Relaxed point defects in SiCdCs2O4 (I-4)

Each is one defect in a periodic cell, named by the atoms that it adds and removes. Nearby atoms may have rearranged, and its site needn't be the most stable one. Unless it was free, the lattice is the bulk crystal's, which may come from another functional.

One O vacancy (Cd6Cs12O23Si6, charge +2), loosely relaxed in r2SCAN:
47
Lattice="-6.0698 0 -8.0862 -3.0349 9.1047 -4.0431 9.1047 3.0349 -4.0431" pbc="T T T"
O -0.48 10.907 -15.169
Cd 0.056 8.987 -14.045
O -4.25 9.66 -13.081
O 1.857 9.684 -13.117
O -1.779 8.54 -13.049
Cs -0.09 6.051 -12.056
Si -3.015 9.124 -12.131
O 2.398 7.78 -11.354
O -3.59 7.908 -11.188
O -2.443 10.38 -11.248
O -2.545 4.272 -11.148
O 3.493 10.267 -11.065
Cd -3.038 6.109 -10.118
Cs -6.044 9.157 -10.133
Cs 0.024 9.15 -10.089
Cs -0.049 3.099 -9.993
Cd 2.998 6.438 -9.84
O 5.019 6.124 -9.433
O -1.172 6.599 -9.081
O 1.331 5.537 -8.927
O -4.758 5.552 -8.912
Cs -3.1 3.002 -8.281
Cs -3.009 9.08 -8.164
Si -6.07 6.065 -8.087
Si -0.005 6.052 -8.078
Cs 3.002 3.052 -8.003
Cs 3.088 9.253 -7.928
O 6.309 7.481 -7.511
O -0.571 4.758 -7.249
O 5.512 4.915 -7.088
O 0.467 7.262 -7.074
Cs -3.028 5.909 -6.19
Cd 0.081 9.162 -6.174
Cd 0.009 3.028 -6.059
Cd 5.946 3.044 -6.137
Cs 3.02 6.098 -6.007
O 1.862 3.581 -5.04
O 7.847 3.562 -4.944
O 4.349 2.458 -4.811
O -1.602 2.405 -4.736
O -1.657 8.928 -4.712
Si -3.143 8.825 -4.232
Si -3.012 2.965 -4.128
Cs 0.024 6.127 -4.084
Si 3.025 3.04 -4.02
O 2.386 1.803 -3.129
Cs -0.117 3.116 -2.131

One O vacancy (Cd6Cs12O23Si6, charge +1, atomic moments summing to 0.5 μB), loosely relaxed in r2SCAN:
47
Lattice="-6.0698 0 -8.0862 -3.0349 9.1047 -4.0431 9.1047 3.0349 -4.0431" pbc="T T T"
O -0.46 11.023 -15.096
Cd 0.018 9.08 -14.085
O -4.208 9.625 -13.139
O 1.871 9.594 -13.104
O -1.736 8.52 -12.971
Si 2.975 3.055 -12.108
Cs -0.076 6.052 -12.135
Si -3.026 9.101 -12.127
O -2.536 4.272 -11.203
O 2.482 7.79 -11.218
O -3.631 7.883 -11.2
O -2.502 10.355 -11.21
O 3.526 10.302 -11.124
Cd 3.007 5.914 -10.226
Cs -0.027 3.076 -10.059
Cd -3.039 6.089 -10.123
Cs 0.021 9.081 -10.123
Cs -6.1 9.158 -10.065
O 4.932 6.353 -9.294
O -1.129 6.546 -9.171
O -4.733 5.508 -8.893
O 1.38 5.549 -8.817
Cs -3.08 3.017 -8.177
Si -6.046 6.023 -8.057
Si -0.017 6.027 -8.087
Cs -2.996 9.096 -8.144
Cs 3.057 9.106 -8.122
Cs 2.973 3.034 -7.973
O 6.455 7.456 -7.395
O -0.643 4.737 -7.28
O 5.509 4.915 -7.101
O 0.32 7.248 -7.037
Cd -0.026 3.047 -6.066
Cd 6.007 3.058 -6.12
Cs -2.993 6.037 -6.114
Cs 2.99 6.141 -6.088
Cd 0.043 9.178 -6.133
O 1.832 3.595 -5.058
O 7.861 3.576 -4.964
O 4.312 2.461 -4.901
O -1.659 2.409 -4.789
O -1.627 9.009 -4.639
Si -3.027 3.011 -4.109
Si 3.016 3.04 -4.066
Cs 0.015 6.164 -4.063
O 2.397 1.8 -3.173
Cs -0.077 3.117 -2.113

One Cs vacancy (Cd6Cs11O24Si6, charge -1), relaxed in r2SCAN:
47
Lattice="-6.0698 0 -8.0862 -3.0349 9.1047 -4.0431 9.1047 3.0349 -4.0431" pbc="T T T"
Cd -0.049 9.121 -14.108
O 1.914 9.423 -13.222
O -4.249 9.601 -13.133
O -1.789 8.485 -12.944
Cs -0.074 6.05 -12.051
Si -3.093 9.063 -12.106
O 3.585 4.27 -11.35
O 2.471 7.814 -11.184
O -3.704 7.862 -11.165
O -2.6 10.332 -11.185
O 3.455 10.339 -11.231
O -2.426 4.267 -11.066
Cs 0.021 9.402 -10.332
Cd 3.047 5.985 -10.142
Cd -3.034 6.1 -10.074
Cs 0.329 2.995 -9.892
Cs -6.434 9.141 -9.816
O 1.137 5.677 -9.19
O 4.809 6.53 -9.009
O -1.307 6.8 -8.929
O -4.689 5.437 -8.83
Cs -2.948 2.915 -8.111
Si -6.044 5.983 -8.082
Si -0.015 6.165 -8.138
Cs 2.989 9.076 -8.079
Cs -3.072 9.17 -8.149
O -0.5 4.854 -7.264
O 6.624 7.465 -7.313
O 5.547 10.844 -7.26
O 0.632 7.315 -7.165
O 5.743 4.921 -7.093
Cs 3.058 5.79 -6.308
Cd 5.998 3.034 -6.058
Cd 0.103 3.108 -6.093
Cs -3.039 6.029 -6.117
Cd -0.002 9.087 -6.104
O -1.806 8.504 -5.067
O -1.749 2.579 -5.047
O 7.848 3.534 -5.039
O 4.277 2.523 -4.861
O 1.776 3.651 -4.803
Si -2.97 3.096 -4.082
Cs 0.02 6.18 -4.055
Si -3.036 9.064 -4.139
Si 3.044 3.067 -3.925
O 2.459 1.814 -3.045
Cs -0.056 3.08 -2.018

One Cd vacancy (Cd5Cs12O24Si6, charge -2), relaxed in r2SCAN:
47
Lattice="-6.0698 0 -8.0862 -3.0349 9.1047 -4.0431 9.1047 3.0349 -4.0431" pbc="T T T"
Cd -0.078 9.194 -14.211
O 1.708 9.864 -13.185
O -1.927 8.818 -13.141
O -4.477 9.671 -12.81
Si -3.12 9.126 -12.075
Cs 0.733 5.893 -11.643
O 3.471 4.218 -11.304
O -3.489 7.754 -11.271
O 2.506 8.129 -11.295
O -2.454 4.245 -11.181
O -2.623 10.292 -11.045
Cs -0.013 9.361 -10.38
Cs -0.08 2.702 -10.144
Cs -5.963 9.219 -10.142
Cd -2.972 6.03 -10.028
O -4.962 5.63 -9.276
O 5.04 6.405 -9.097
O 0.988 5.397 -8.888
O -1.372 6.726 -8.757
Cs 3.151 3.706 -8.488
Cs 2.843 8.18 -8.489
Si -6.118 6.248 -8.273
Cs -2.937 9.119 -8.085
Cs -3.443 3.105 -7.851
Si -0.146 6.002 -7.917
O -5.45 7.552 -7.518
O 5.374 10.831 -7.401
O 6.623 7.403 -7.16
O -0.828 4.825 -6.982
O 5.598 4.915 -6.983
O 0.55 7.147 -6.949
Cd 6.091 3.003 -6.084
Cd -0.001 3.078 -6.054
Cd 0.023 9.063 -6.084
Cs -3.272 6.143 -5.989
Cs 3.36 6.043 -5.619
O 8.023 3.508 -5.268
O 1.873 3.525 -4.986
O 4.37 2.437 -4.897
O -1.71 8.428 -4.949
O -1.547 2.426 -4.654
Si -3.019 9.049 -4.162
Cs -0.039 6.107 -4.08
Si -2.923 3.026 -3.968
Si 3.095 2.995 -4.028
O 2.532 1.756 -3.116
Cs 0.018 3.061 -2.15

One Cd vacancy (Cd5Cs12O24Si6, charge -1, atomic moments summing to 0.9 μB), relaxed in r2SCAN:
47
Lattice="-6.0698 0 -8.0862 -3.0349 9.1047 -4.0431 9.1047 3.0349 -4.0431" pbc="T T T"
Cd -0.084 9.19 -14.194
O -1.957 8.827 -13.183
O 1.695 9.854 -13.158
O -4.503 9.682 -12.797
Si -3.128 9.138 -12.089
Cs 0.684 5.93 -11.614
O 3.493 4.182 -11.313
O -3.485 7.767 -11.277
O 2.509 8.127 -11.28
O -2.459 4.248 -11.17
O -2.612 10.313 -11.077
Cs -0.047 9.367 -10.35
Cs -0.091 2.71 -10.158
Cs -5.97 9.202 -10.11
Cd -2.965 6.052 -10.038
O -4.952 5.653 -9.255
O 5.05 6.396 -9.093
O 1.009 5.409 -8.908
O -1.349 6.734 -8.774
Cs 2.85 8.215 -8.458
Cs 3.101 3.64 -8.436
Si -6.118 6.249 -8.258
Cs -2.941 9.127 -8.088
Cs -3.317 3.08 -7.931
Si -0.132 5.998 -7.931
O -5.455 7.547 -7.488
O 5.367 10.801 -7.427
O 6.609 7.399 -7.154
O -0.817 4.8 -7.023
O 5.588 4.886 -7.04
O 0.551 7.127 -6.934
Cd 6.076 2.988 -6.071
Cd 0.028 3.083 -6.056
Cd 0.038 9.056 -6.107
Cs -3.218 6.103 -6.016
Cs 3.327 6.051 -5.651
O 7.97 3.566 -5.203
O 1.886 3.531 -4.99
O -1.737 8.452 -4.981
O 4.372 2.431 -4.882
O -1.535 2.442 -4.661
Si -3.046 9.022 -4.175
Cs -0.026 6.121 -4.076
Si -2.895 3.025 -3.964
Si 3.093 2.997 -4.018
O 2.527 1.759 -3.104
Cs 0.03 3.079 -2.094

One interstitial O atom (Cd6Cs12O25Si6, charge -2), loosely relaxed in r2SCAN:
49
Lattice="-6.0698 0 -8.0862 -3.0349 9.1047 -4.0431 9.1047 3.0349 -4.0431" pbc="T T T"
O -0.365 10.797 -15.287
Cd -0.332 8.976 -13.786
O -2.479 9.26 -13.704
O 1.65 9.583 -12.955
O -4.467 10.118 -12.486
Si -3.024 9.057 -12.113
Cs 0.187 5.879 -12.033
O -1.637 7.907 -11.842
O -4.094 7.815 -11.632
O 2.723 7.745 -11.351
O 3.559 4.267 -11.252
O -2.485 4.335 -11.185
O 3.561 10.313 -11.22
O -2.432 10.15 -10.95
Cd -2.906 6.397 -10.431
Cs 0.046 2.908 -10.097
Cd 3.117 6.022 -10.064
Cs -6.033 9.234 -10.09
Cs 0.124 9.024 -10.011
O -4.852 5.758 -9.24
O 4.964 6.615 -9.077
O 1.246 5.614 -9.004
O -1.337 6.508 -8.812
Cs 3.164 9.062 -8.284
Cs -3.026 3.326 -8.211
Si -6.056 6.074 -8.177
Cs 3.04 2.981 -8.013
Si 6.063 6.043 -7.991
Si 0.036 6.121 -7.999
Cs -2.858 9.134 -8.02
O 5.421 4.682 -7.32
O 0.577 7.442 -7.179
O -0.346 4.891 -6.977
O 6.354 7.174 -6.85
Cd 0.029 2.945 -6.091
Cd 6.104 3.022 -6.1
Cs -2.991 6.146 -6.119
Cs 3.05 6.148 -5.946
Cd 0.294 9.192 -5.827
O 7.952 3.447 -5.055
O 1.888 3.49 -4.998
O -1.683 8.587 -5.021
O 4.411 2.504 -4.853
O -1.625 2.618 -4.675
Si -2.948 9.032 -4.076
Si 3.109 3.045 -3.997
Cs -0.227 6.063 -3.901
O 2.591 1.811 -3.042
Cs 0.054 3.055 -2.018

One interstitial O atom (Cd6Cs12O25Si6, charge -1, atomic moments summing to 0.9 μB), loosely relaxed in r2SCAN:
49
Lattice="-6.0698 0 -8.0862 -3.0349 9.1047 -4.0431 9.1047 3.0349 -4.0431" pbc="T T T"
O -0.412 10.877 -15.341
Cd -0.161 9.114 -13.99
O -2.252 9.223 -13.56
O 1.734 9.607 -13.033
O -4.463 9.915 -12.604
Cs 0.195 5.894 -12.073
Si -3.017 9.104 -12.06
O -1.884 7.768 -11.666
O 3.559 4.331 -11.345
O 2.631 7.792 -11.3
O -4.016 7.917 -11.298
O 3.575 10.333 -11.245
O -2.448 4.293 -11.146
O -2.398 10.249 -11.01
Cd -2.934 6.24 -10.239
Cs 0.036 2.908 -10.086
Cd 3.093 6.037 -10.078
Cs 0.106 9.014 -10.009
Cs -6.181 9.234 -10.047
O -4.806 5.639 -9.149
O 4.951 6.607 -9.111
O 1.249 5.545 -9.025
O -1.288 6.553 -8.786
Cs -3.019 3.179 -8.153
Si -6.042 6.064 -8.158
Cs 3.182 9.101 -8.229
Cs -2.97 9.111 -8.097
Si 0.073 6.089 -8.002
Si 6.054 6.057 -8.022
Cs 2.967 3.017 -7.936
O 5.4 4.738 -7.282
O 0.687 7.382 -7.181
O -0.346 4.87 -6.989
O 6.392 7.235 -6.941
Cd 6.076 3.029 -6.12
Cs -2.989 6.114 -6.147
Cd 0.037 2.98 -6.014
Cd 0.203 9.155 -5.963
Cs 3.112 6.162 -5.925
O 7.927 3.509 -5.112
O -1.713 8.586 -5.066
O 4.369 2.506 -4.899
O 1.869 3.575 -4.945
O -1.66 2.563 -4.717
Si -2.971 9.094 -4.147
Si 3.103 3.05 -3.998
Cs -0.131 6.097 -3.966
O 2.566 1.793 -3.088
Cs 0.064 3.069 -2.064

O in place of one Cs atom (Cd6Cs11O25Si6, charge -1), loosely relaxed in r2SCAN:
48
Lattice="-6.0698 0 -8.0862 -3.0349 9.1047 -4.0431 9.1047 3.0349 -4.0431" pbc="T T T"
Cd 0.045 9.214 -14.136
O 1.83 9.669 -13.055
O -1.795 8.731 -13.048
O -4.32 9.741 -12.934
Cs -0.793 5.992 -12.646
Si -3.011 9.226 -12.074
O 3.546 4.19 -11.18
O 2.587 7.92 -11.196
O -2.421 10.493 -11.198
O -3.478 8.007 -11.085
O -2.505 4.11 -10.88
Cs 0.175 3.047 -10.167
Cd 2.953 6.034 -10.249
Cs 0.113 9.099 -10.179
Cd -3.019 6.108 -10.113
Cs -6.112 9.157 -10.048
O 4.919 6.32 -9.255
O -4.815 5.498 -9.086
O 1.212 5.632 -9.026
O -1.276 6.707 -8.992
Cs -3.072 3.063 -8.105
Si -6.004 6.09 -8.13
Si -0.022 6.159 -8.09
Cs -2.998 9.135 -8.104
Cs 3.059 3.518 -7.791
Cs 3.147 8.361 -7.677
O 5.504 10.803 -7.377
O -5.403 7.359 -7.288
O 5.64 4.717 -7.23
O -0.584 4.91 -7.175
O 6.295 7.344 -7.202
O 0.493 7.405 -7.163
Cd -0.024 3.146 -6.131
Cd 0.029 9.222 -6.091
Cd 6.134 2.931 -6.038
Cs -3.088 6.057 -5.957
O 2.556 4.98 -5.402
O 7.911 3.629 -5.04
O -1.738 8.601 -5.012
O 1.899 3.713 -4.894
O 4.374 2.538 -4.824
O -1.61 2.591 -4.813
Cs 0.296 6.24 -4.287
Si -3.038 2.979 -4.089
Si -3.021 9.087 -4.119
Si 3.132 3.033 -3.913
O 2.336 1.764 -3.278
Cs -0.225 3.149 -2.028

O in place of one Cs atom (Cd6Cs11O25Si6, charge -3), relaxed in r2SCAN:
48
Lattice="-6.0698 0 -8.0862 -3.0349 9.1047 -4.0431 9.1047 3.0349 -4.0431" pbc="T T T"
O -0.495 10.874 -15.349
Cd 0.087 9.166 -14.161
O 1.926 9.523 -13.135
O -4.215 9.68 -12.968
O -1.627 8.803 -12.874
Cs -0.792 5.995 -12.676
Si -2.944 9.241 -12.017
O -2.459 10.548 -11.166
O 2.578 7.897 -11.148
O -2.56 4.154 -10.959
O -3.46 8.079 -10.985
Cd 2.897 5.98 -10.251
Cs 0.15 2.981 -10.173
Cd -3.081 6.102 -10.181
Cs 0.113 9.127 -10.187
Cs -6.211 9.05 -10.038
O 1.032 5.637 -9.229
O 4.816 6.221 -9.205
O -1.424 6.729 -8.995
O -4.716 5.397 -8.946
Si -0.12 6.171 -8.197
Cs -3.028 3.012 -8.124
Si -5.967 6.019 -8.102
Cs -2.979 9.197 -8.092
Cs 3.172 8.164 -7.479
Cs 2.971 3.97 -7.427
O -5.503 1.252 -7.346
O 5.786 4.615 -7.253
O -0.595 4.911 -7.252
O -5.426 7.33 -7.286
O 6.311 7.293 -7.254
O 0.416 7.441 -7.34
Cd -0.011 3.196 -6.08
Cd 6.054 2.846 -5.979
Cd 0.101 9.09 -6.007
Cs -3.075 6.002 -5.908
O 3.023 6.07 -5.902
O 7.934 3.484 -5.125
O -1.722 2.569 -4.985
O -1.718 8.483 -5.015
O 4.203 2.56 -4.89
O 1.618 3.439 -4.682
Cs 0.8 6.192 -4.592
Si -2.982 9.061 -4.159
Si -3.063 2.912 -4.115
Si 2.969 2.997 -3.892
O 2.487 1.717 -2.995
Cs -0.217 3.178 -2.075

O in place of one Cs atom (Cd6Cs11O25Si6, charge -2, atomic moments summing to 0.8 μB), relaxed in r2SCAN:
48
Lattice="-6.0698 0 -8.0862 -3.0349 9.1047 -4.0431 9.1047 3.0349 -4.0431" pbc="T T T"
Cd 0.021 9.202 -14.15
O 2.007 9.561 -13.425
O -4.162 9.621 -13.09
O -1.616 8.66 -12.834
Cs -0.266 6.016 -12.419
Si -2.914 9.307 -12.05
O 2.458 7.767 -11.522
O 3.415 10.299 -11.287
O 3.379 4.198 -11.136
O -3.415 8.334 -10.851
O -2.591 3.882 -10.847
Cd -3.064 6.09 -10.492
Cd 2.957 6.109 -10.253
Cs 0.146 3.028 -10.192
Cs 0.169 9.112 -10.126
Cs -6.151 9.175 -10.095
O 4.927 6.322 -9.255
O -1.235 6.466 -9.295
O -4.613 5.566 -8.982
O 1.297 5.669 -8.909
Si -6.006 6.029 -8.268
Si -0.115 6.105 -8.173
Cs -2.927 3.161 -8.101
Cs -2.961 8.928 -8.094
Cs 3.009 3.615 -7.682
O 0.668 1.641 -7.429
O 5.491 10.782 -7.415
O 0.174 7.423 -7.253
O 6.414 7.369 -7.286
O 5.603 4.796 -7.166
O -0.635 4.866 -7.22
Cs 3.089 7.647 -7.123
Cd 6.087 2.952 -6.05
Cd 0.072 9.265 -6.102
Cd 0.033 3.139 -6.029
Cs -3.319 6.063 -5.891
O 7.962 3.549 -5.162
O 4.226 2.649 -5.029
O -1.641 2.47 -4.854
O -1.657 8.675 -4.903
O 1.74 3.731 -4.827
O 2.921 6.122 -4.671
Cs 0.084 6.21 -4.339
Si -3.007 2.973 -4.099
Si -3.029 9.086 -4.119
Si 2.978 3 -4.027
O 2.353 1.571 -3.481
Cs 0.009 3.119 -2.153

O in place of one Si atom (Cd6Cs12O25Si5, charge +2), loosely relaxed in r2SCAN:
48
Lattice="-6.0698 0 -8.0862 -3.0349 9.1047 -4.0431 9.1047 3.0349 -4.0431" pbc="T T T"
O -0.518 11.031 -15.363
Cd 0.094 8.964 -14.06
O -1.924 8.835 -13.432
O 1.745 9.755 -12.997
O -4.406 9.744 -12.925
Si -3.014 9.186 -12.234
O 3.003 3.034 -12.114
Si 3.001 9.112 -12.139
Cs -0.091 6.057 -12.042
O -3.357 7.83 -11.392
O 2.436 7.759 -11.377
O 3.466 4.11 -11.283
O -2.383 10.379 -11.314
O -2.544 4.268 -11.154
O 3.521 10.239 -11.063
Cs -5.988 9.089 -10.217
Cd -3.023 6.108 -10.1
Cs -0.005 9.144 -10.106
Cs 0.009 3.092 -10.013
Cd 2.976 6.253 -9.981
O -4.867 5.646 -9.064
O 4.919 6.174 -9.147
O -1.201 6.623 -9.025
O 1.321 5.641 -8.805
Cs -3.099 3.1 -8.13
Cs 3.055 3.087 -8.088
Cs -3.038 9.042 -8.069
Cs 3.044 9.18 -8.084
Si -0.066 6.043 -8.004
O -0.623 4.696 -7.258
O 5.735 4.949 -6.883
O 0.291 7.203 -6.88
Cd 0.094 9.187 -6.176
Cd 0.033 2.986 -6.068
Cd 5.956 2.979 -6.134
Cs 3.074 6.116 -6.106
Cs -2.997 5.993 -6.037
O 1.9 3.553 -5.078
O 7.883 3.572 -4.908
O -1.973 8.638 -4.909
O -1.635 2.341 -4.82
O 4.371 2.433 -4.793
Cs 0.097 5.994 -4.069
Si -2.934 2.956 -4.047
Si 3.039 3.032 -4.024
O -2.545 4.417 -3.397
O 2.389 1.789 -3.144
Cs -0.051 3.053 -2.027

O in place of one Si atom (Cd6Cs12O25Si5, charge +1, atomic moments summing to 0.8 μB), loosely relaxed in r2SCAN:
48
Lattice="-6.0698 0 -8.0862 -3.0349 9.1047 -4.0431 9.1047 3.0349 -4.0431" pbc="T T T"
O -0.389 11.099 -15.283
Cd 0.112 9.083 -14.178
O -1.869 8.87 -13.403
O 1.751 9.719 -12.981
O -4.358 9.752 -12.936
Si -3 9.143 -12.237
Cs -0.21 6.248 -12.081
Si 2.996 9.103 -12.096
O -8.799 9.069 -12.013
O -3.353 7.719 -11.503
O 2.435 7.75 -11.343
O -2.435 10.252 -11.174
O -2.613 4.219 -11.111
O 3.482 10.25 -11.025
Cs 0.005 3.11 -10.193
Cd -3.035 6.09 -10.09
Cd 3.021 6.076 -10.122
Cs -5.855 9.003 -10.114
Cs 0.011 9.163 -10.056
O 4.965 6.481 -9.319
O -4.848 5.659 -9.007
O -1.218 6.626 -9.028
O 1.306 5.6 -8.931
Cs 2.997 3.009 -8.146
Cs -3.004 3.069 -8.115
Si -0.019 6.059 -8.064
Cs 3.072 9.102 -8.128
Cs -2.998 9.14 -8.018
O 5.398 4.826 -7.281
O 6.493 7.346 -7.314
O -0.566 4.753 -7.237
O -5.284 1.032 -7.098
O 0.419 7.266 -7.029
Cd 0.009 2.976 -6.112
Cd 5.847 3.029 -6.15
Cs 3.004 6.069 -6.118
Cd 0.065 9.156 -6.075
Cs -2.981 6.087 -6.046
O 1.795 3.537 -5
O -1.67 2.395 -4.851
O 7.326 4.021 -4.881
O 4.258 2.398 -4.804
O -1.55 8.409 -4.551
Si -3.029 2.979 -4.146
Cs 0.13 5.942 -4.069
Si 2.962 2.992 -3.989
O 2.327 1.744 -3.098
Cs -0.078 3.056 -1.936

Cd in place of one O atom (Cd7Cs12O23Si6, charge +2), relaxed in r2SCAN:
48
Lattice="-6.0698 0 -8.0862 -3.0349 9.1047 -4.0431 9.1047 3.0349 -4.0431" pbc="T T T"
Cd 0.037 9.045 -14.182
O 1.933 9.531 -13.34
O -1.719 8.625 -13.053
O -4.215 9.68 -13.09
Cs -0.079 6.111 -12.202
Si -2.986 9.124 -12.147
O 3.536 10.472 -11.414
O -2.409 4.309 -11.26
O -3.519 7.815 -11.306
O 2.374 8.015 -11.223
O -2.51 10.345 -11.165
Cd 3.876 4.607 -10.803
Cs 0.154 3.159 -10.134
Cd -3.054 6.061 -10.141
Cs -5.716 8.96 -10.055
Cs -0.102 9.071 -10.02
Cd 2.632 6.744 -9.624
O 4.759 6.039 -9.393
O -1.2 6.435 -9.033
O -4.728 5.426 -8.89
O 1.308 5.38 -8.782
Cs -2.743 3.13 -8.336
Si 5.953 5.941 -8.178
Si -6.044 6.099 -8.182
Si -0.013 6.039 -7.993
Cs -2.935 9.07 -7.957
Cs 3.042 2.933 -7.853
Cs 3.029 9.311 -7.827
O 6.133 7.432 -7.561
O 0.58 7.4 -7.289
O 5.503 10.79 -7.305
O 5.418 4.866 -7.078
O -0.534 4.9 -6.948
Cd 5.989 3.018 -6.096
Cs -3.217 5.89 -6.148
Cd 0.067 9.13 -6.082
Cd -0.025 3.002 -5.986
Cs 2.96 6.084 -5.954
O 7.858 3.564 -5.059
O -1.796 8.48 -5.115
O 1.823 3.521 -4.957
O 4.303 2.388 -4.893
O -1.768 2.382 -4.823
Si -3.095 8.89 -4.27
Cs -0.13 6.105 -4.167
Si 3.065 3.025 -4.008
O 2.497 1.862 -2.992
Cs -0.071 3.147 -2.147

Cd in place of one Cs atom (Cd7Cs11O24Si6, charge +1), loosely relaxed in r2SCAN:
48
Lattice="-6.0698 0 -8.0862 -3.0349 9.1047 -4.0431 9.1047 3.0349 -4.0431" pbc="T T T"
O -0.547 11.002 -15.259
Cd 0.01 9.188 -14.237
O -2.04 8.386 -13.476
O 1.652 9.633 -12.924
O -4.5 9.284 -12.782
Si -3.016 8.946 -12.206
Cs -0.275 6.062 -12.059
Si 2.984 9.228 -12.054
O -2.399 10.334 -11.565
O 3.479 10.564 -11.224
O -3.057 7.772 -11.083
O -2.79 4.18 -10.998
O 2.549 8.024 -11.027
Cd 3.001 6.068 -10.271
Cs -6.117 8.867 -10.17
Cs 0.009 2.933 -10.067
Cs -0.089 9.133 -10.076
Cd -2.902 6.024 -9.791
O 1.217 5.424 -9.205
O -4.868 5.69 -8.947
O 4.499 6.735 -8.712
O -1.12 6.689 -8.601
Cs 3.069 9.499 -8.437
Cs -3.081 2.799 -8.179
Si 0.218 5.918 -8.021
Si 5.94 6.205 -8.032
Cs 2.994 3.22 -7.909
Cs -3.109 9.109 -7.907
O -5.418 1.303 -7.312
O -0.288 4.654 -7.125
O 1.116 7.005 -7.071
O 5.315 5.219 -6.845
Cd 3.34 6.769 -6.76
Cd -0.124 2.759 -6.06
Cd 5.993 3.269 -6.084
Cs -2.85 5.915 -6.066
Cd 0.043 8.823 -6.143
O -1.862 8.528 -5.106
O -2.141 2.432 -5.032
O 7.837 3.66 -4.997
O 4.269 2.672 -4.909
O 1.631 3.271 -4.863
Cs 0.617 5.918 -4.212
Si 2.964 2.944 -3.954
O -2.416 4.461 -3.334
O 2.636 1.566 -3.116
Cs -0.085 3.182 -1.949
Si 0.004 0.047 -0.082
